Relaxed point defects in La4Mg3O9 (Cmc21)

Each is one defect in a periodic cell, named by the atoms that it adds and removes. Nearby atoms may have rearranged, and its site needn't be the most stable one. Unless it was free, the lattice is the bulk crystal's, which may come from another functional.

Ca in place of one La atom (CaLa31Mg24O72, charge -1), relaxed in r2SCAN:
128
Lattice="0 11.2817 0 0 5.6408 11.002 14.1131 -2.8204 0" pbc="T T T"
O 7.961 1.07 0.006
O 1.773 4.616 0.018
O 7.963 6.706 0.009
O 6.162 9.532 0.017
O 12.363 1.806 0.11
O 12.362 7.441 0.125
O 1.755 10.255 0.121
O 14.111 -0.771 0.493
O 14.111 4.86 0.512
O 10.378 -0.018 1.346
O 3.762 2.787 1.336
O 9.978 2.834 1.349
O 10.371 5.623 1.349
O 3.754 8.435 1.347
O 4.129 0 1.362
O 4.144 5.645 1.353
O 9.983 8.474 1.351
Mg 0.033 1.798 2.484
Mg 0.008 7.375 2.495
Ca 2.228 4.372 2.622
La 8.458 1.347 2.733
Mg 3.902 1.417 2.738
La 11.925 1.497 2.7
La 5.572 4.148 2.746
Mg 10.177 4.23 2.736
Mg 3.902 7.03 2.74
La 8.447 6.965 2.734
La 11.888 7.158 2.698
O 6.17 7.407 2.737
La 5.649 9.802 2.74
La 2.223 9.948 2.696
Mg 10.169 9.878 2.735
O 6.163 1.729 2.759
O 7.936 4.568 2.758
O 7.966 10.213 2.759
O 12.355 3.83 2.867
O 1.769 6.675 2.888
O 12.381 9.497 2.863
O 1.75 12.255 2.863
O 0.048 3.628 3.222
O 14.099 6.398 3.259
O 3.764 2.828 4.108
O 9.972 2.811 4.105
O 4.183 5.649 4.136
O 10.374 5.654 4.097
O 9.989 8.449 4.1
O 3.764 8.479 4.094
O 4.125 11.269 4.108
O 10.372 11.295 4.097
Mg 0.036 3.897 5.194
Mg 0 9.521 5.238
La 11.884 4.125 5.442
La 2.217 6.929 5.398
La 11.892 9.78 5.44
La 2.231 12.601 5.424
Mg 10.172 1.404 5.482
O 6.17 3.876 5.55
Mg 3.892 4.227 5.482
La 8.449 4.297 5.475
O 7.963 6.708 5.496
Mg 10.171 7.046 5.485
La 5.645 7.119 5.492
O 6.161 9.538 5.5
Mg 3.926 9.865 5.492
La 8.453 9.939 5.479
O 7.963 12.349 5.509
La 5.646 12.759 5.48
O 12.372 1.797 5.587
O 12.36 7.448 5.615
O 1.752 10.268 5.606
O 1.747 4.637 5.735
O 14.111 4.865 6.005
O 0.004 13.34 5.99
O 10.371 5.626 6.849
O 3.734 8.436 6.843
O 10.375 11.267 6.846
O 3.749 2.799 6.852
O 9.989 2.83 6.851
O 4.138 5.642 6.868
O 9.97 8.472 6.852
O 4.134 11.287 6.86
Mg 0.002 7.395 7.986
Mg 0.004 13.04 7.974
La 5.648 4.156 8.22
Mg 10.173 4.233 8.237
La 2.222 4.334 8.204
La 8.454 6.978 8.236
Mg 3.928 7.052 8.237
La 11.882 7.153 8.193
O 6.164 7.391 8.239
La 5.652 9.803 8.248
Mg 10.169 9.876 8.236
La 2.225 9.968 8.215
La 8.455 12.621 8.23
Mg 3.932 12.693 8.241
La 11.889 12.785 8.191
O 7.962 4.569 8.259
O 7.964 10.215 8.256
O 6.163 13.028 8.257
O 12.361 3.827 8.366
O 1.749 6.665 8.417
O 12.36 9.48 8.353
O 1.754 12.299 8.368
O 14.096 6.412 8.743
O 14.104 12.043 8.766
O 4.144 5.632 9.613
O 10.372 5.655 9.599
O 9.98 8.448 9.603
O 3.766 8.477 9.593
O 4.143 11.271 9.608
O 10.377 11.297 9.598
O 3.754 14.111 9.605
O 9.976 14.087 9.603
Mg 0.005 9.524 10.731
Mg 0.002 15.156 10.744
La 11.888 4.129 10.953
La 8.453 4.3 10.989
La 2.231 6.957 10.964
Mg 10.176 7.046 10.99
La 5.644 7.121 10.999
O 6.165 9.525 10.966
La 11.882 9.771 10.95
Mg 3.909 9.864 10.997
La 8.447 9.936 10.995
La 2.228 12.571 10.965
Mg 10.17 12.685 10.989
La 5.648 12.758 11
Mg 3.94 15.504 10.991

Ca in place of one La atom (CaLa31Mg24O72, charge +1), loosely relaxed in r2SCAN:
128
Lattice="0 11.2817 0 0 5.6408 11.002 14.1131 -2.8204 0" pbc="T T T"
O 12.364 1.765 0.114
O 6.093 3.848 0.148
Mg 3.904 4.293 0.052
O 1.777 4.687 0.108
O 12.369 7.458 0.112
O 1.765 10.138 0.095
O 0.023 2.032 0.511
O 14.1 4.848 0.495
O 10.347 -0.025 1.344
O 4.107 0.06 1.273
O 10.373 5.618 1.339
O 4.151 5.733 1.335
O 3.814 8.476 1.334
O 9.96 2.823 1.352
O 9.988 8.47 1.351
O 3.553 3.011 1.966
Mg 0.058 1.788 2.505
Mg 14.07 4.602 2.482
Ca 2.02 4.65 2.621
Mg 3.998 1.252 2.743
La 8.45 1.347 2.734
La 11.907 1.473 2.698
Mg 10.191 4.228 2.736
La 5.702 4.275 2.743
O 7.997 4.59 2.748
La 8.495 6.984 2.737
Mg 3.938 7.077 2.74
La 11.886 7.186 2.689
O 6.192 7.395 2.733
La 2.188 9.844 2.702
La 5.675 9.767 2.724
Mg 10.173 9.879 2.736
O 6.094 1.738 2.759
O 7.949 10.2 2.76
O 12.348 3.807 2.861
O 1.776 6.9 2.889
O 12.378 9.525 2.872
O 1.729 12.125 2.907
O 0.029 3.637 3.213
O 14.061 6.419 3.275
O 3.538 3.035 3.513
O 9.952 2.806 4.107
O 4.188 5.719 4.131
O 10.389 5.652 4.101
O 10.004 8.448 4.105
O 3.825 8.504 4.118
O 10.34 11.296 4.095
O 4.157 11.287 4.166
Mg 0.048 3.895 5.185
Mg 14.082 6.675 5.258
O 6.102 3.842 5.36
La 11.884 4.103 5.437
Mg 3.909 4.294 5.422
La 2.225 6.995 5.431
La 11.897 9.789 5.438
La 2.155 12.454 5.415
Mg 10.171 1.398 5.485
La 8.459 4.289 5.475
O 7.953 6.689 5.494
Mg 10.201 7.041 5.492
La 5.664 7.123 5.501
Mg 3.975 9.845 5.528
La 8.487 9.922 5.488
O 7.995 12.342 5.539
La 5.73 12.691 5.537
O 12.374 1.769 5.593
O 1.778 4.685 5.639
O 6.17 9.549 5.586
O 1.753 10.174 5.638
O 12.363 7.466 5.657
O 14.106 4.846 6.022
O 0.021 13.336 5.979
O 3.716 2.695 6.566
O 10.378 5.62 6.849
O 10.363 11.254 6.849
O 10.012 2.825 6.851
O 4.165 5.629 6.872
O 9.952 8.465 6.859
O 4.129 11.239 6.877
O 3.75 8.448 6.953
Mg 0.001 7.387 8.001
Mg 0 13.034 7.964
La 2.221 4.307 8.128
O 6.145 13.019 8.141
La 5.672 4.161 8.221
Mg 10.192 4.226 8.232
O 7.949 4.559 8.2
La 8.488 6.973 8.24
La 11.907 7.141 8.202
La 5.679 9.806 8.242
Mg 10.189 9.867 8.243
La 8.481 12.616 8.237
Mg 3.932 12.68 8.171
La 11.896 12.786 8.182
Mg 3.937 7.035 8.297
La 2.234 9.973 8.254
O 7.954 10.212 8.309
O 1.768 12.296 8.306
O 12.363 3.831 8.394
O 1.742 6.618 8.436
O 6.149 7.385 8.357
O 12.366 9.469 8.353
O 0.012 14.861 8.733
O 0.023 9.22 8.778
O 3.769 14.109 9.507
O 4.136 5.567 9.569
O 10.352 5.648 9.593
O 9.995 8.446 9.609
O 4.146 11.24 9.586
O 10.387 11.298 9.593
O 9.963 14.087 9.602
O 3.72 8.351 9.892
Mg 14.091 12.307 10.709
Mg 0.032 9.519 10.768
La 11.904 4.145 10.948
La 2.149 6.798 10.929
La 5.725 7.057 10.932
La 11.874 9.74 10.948
La 2.229 12.646 10.933
Mg 3.966 15.489 10.95
La 8.489 4.285 10.978
O 7.991 6.703 10.978
Mg 10.175 7.038 10.989
La 8.451 9.931 11
O 7.948 12.334 10.99
Mg 10.199 12.683 10.982
La 5.661 12.766 10.979
O 6.163 15.198 10.972

Ca in place of one La atom (CaLa31Mg24O72, atomic moments summing to 0.9 μB), loosely relaxed in r2SCAN:
128
Lattice="0 11.2817 0 0 5.6408 11.002 14.1131 -2.8204 0" pbc="T T T"
La 5.671 1.458 0.003
O 6.148 3.881 0.039
Mg 3.908 4.254 0.017
O 1.774 4.652 0.022
La 5.661 7.113 0.008
O 6.164 9.53 0.012
O 12.367 1.79 0.121
O 12.367 7.447 0.13
O 1.758 10.224 0.102
O 0.005 2.04 0.498
O 14.108 4.856 0.512
O 4.126 -0.002 1.346
O 10.355 -0.021 1.343
O 10.363 5.622 1.346
O 3.755 8.435 1.331
O 3.704 2.831 1.419
O 9.965 2.83 1.352
O 4.137 5.663 1.357
O 9.976 8.47 1.355
Mg 0.049 1.798 2.492
Mg 14.107 4.558 2.496
Ca 2.181 4.45 2.599
La 8.464 1.342 2.738
Mg 3.922 1.37 2.739
La 11.922 1.491 2.7
O 6.147 1.74 2.734
La 5.619 4.187 2.74
Mg 10.18 4.23 2.736
Mg 3.902 7.041 2.738
La 8.458 6.973 2.744
La 11.893 7.172 2.694
O 6.173 7.392 2.707
La 5.658 9.791 2.73
La 2.224 9.912 2.699
Mg 10.178 9.879 2.734
O 7.945 4.576 2.756
O 7.961 10.201 2.773
O 12.348 3.823 2.866
O 1.77 6.73 2.905
O 12.385 9.514 2.862
O 1.755 12.213 2.875
O 0.051 3.635 3.216
O 14.093 6.399 3.263
O 9.957 2.814 4.108
O 3.711 2.852 4.051
O 4.185 5.661 4.124
O 10.381 5.656 4.095
O 3.795 8.475 4.109
O 9.999 8.452 4.102
O 4.143 11.261 4.116
O 10.364 11.298 4.095
Mg 0.047 3.895 5.189
Mg 14.102 6.688 5.243
La 11.879 4.113 5.438
La 2.211 6.955 5.406
La 11.893 9.785 5.442
La 2.196 12.536 5.419
Mg 10.175 1.404 5.48
O 6.151 3.872 5.493
Mg 3.893 4.26 5.459
La 8.451 4.293 5.478
O 7.959 6.704 5.467
Mg 10.179 7.046 5.486
La 5.655 7.122 5.499
O 6.168 9.542 5.547
Mg 3.947 9.855 5.505
La 8.466 9.932 5.477
O 7.969 12.346 5.5
La 5.675 12.736 5.49
O 12.374 1.782 5.578
O 12.363 7.454 5.635
O 1.755 10.228 5.61
O 1.752 4.663 5.73
O 14.105 4.858 6.017
O 0.011 13.336 5.985
O 3.739 2.771 6.759
O 10.361 5.621 6.845
O 10.352 11.263 6.844
O 9.994 2.826 6.852
O 4.148 5.647 6.866
O 3.741 8.45 6.901
O 9.949 8.467 6.856
O 4.125 11.275 6.856
Mg -0.001 7.394 7.999
Mg 14.111 10.218 7.97
La 5.657 4.163 8.206
Mg 10.178 4.23 8.235
La 2.216 4.331 8.186
O 7.957 4.569 8.241
La 8.463 6.983 8.249
La 11.886 7.148 8.191
Mg 10.171 9.873 8.237
La 2.227 9.972 8.234
La 8.457 12.627 8.239
Mg 3.941 12.681 8.212
La 11.884 12.781 8.186
O 6.153 13.025 8.182
Mg 3.94 7.041 8.263
O 6.16 7.394 8.271
O 12.356 9.475 8.336
La 5.663 9.806 8.255
O 7.959 10.222 8.295
O 1.757 12.298 8.346
O 12.361 3.823 8.379
O 1.747 6.655 8.439
O 14.106 6.413 8.751
O 14.106 12.041 8.757
O 3.771 14.118 9.55
O 4.155 5.617 9.609
O 10.359 5.654 9.597
O 9.989 8.451 9.608
O 4.156 11.269 9.602
O 10.39 11.298 9.596
O 9.973 14.089 9.604
O 3.763 8.437 9.691
Mg 0.016 9.521 10.743
Mg 14.106 12.325 10.735
La 11.891 4.136 10.948
La 2.225 12.594 10.943
La 8.466 4.291 10.983
O 7.964 6.707 10.984
La 2.204 6.903 10.964
Mg 10.184 7.045 10.991
La 11.877 9.758 10.953
La 8.449 9.934 10.989
O 7.964 12.343 10.987
Mg 10.179 12.685 10.986
Mg 3.954 15.495 10.973
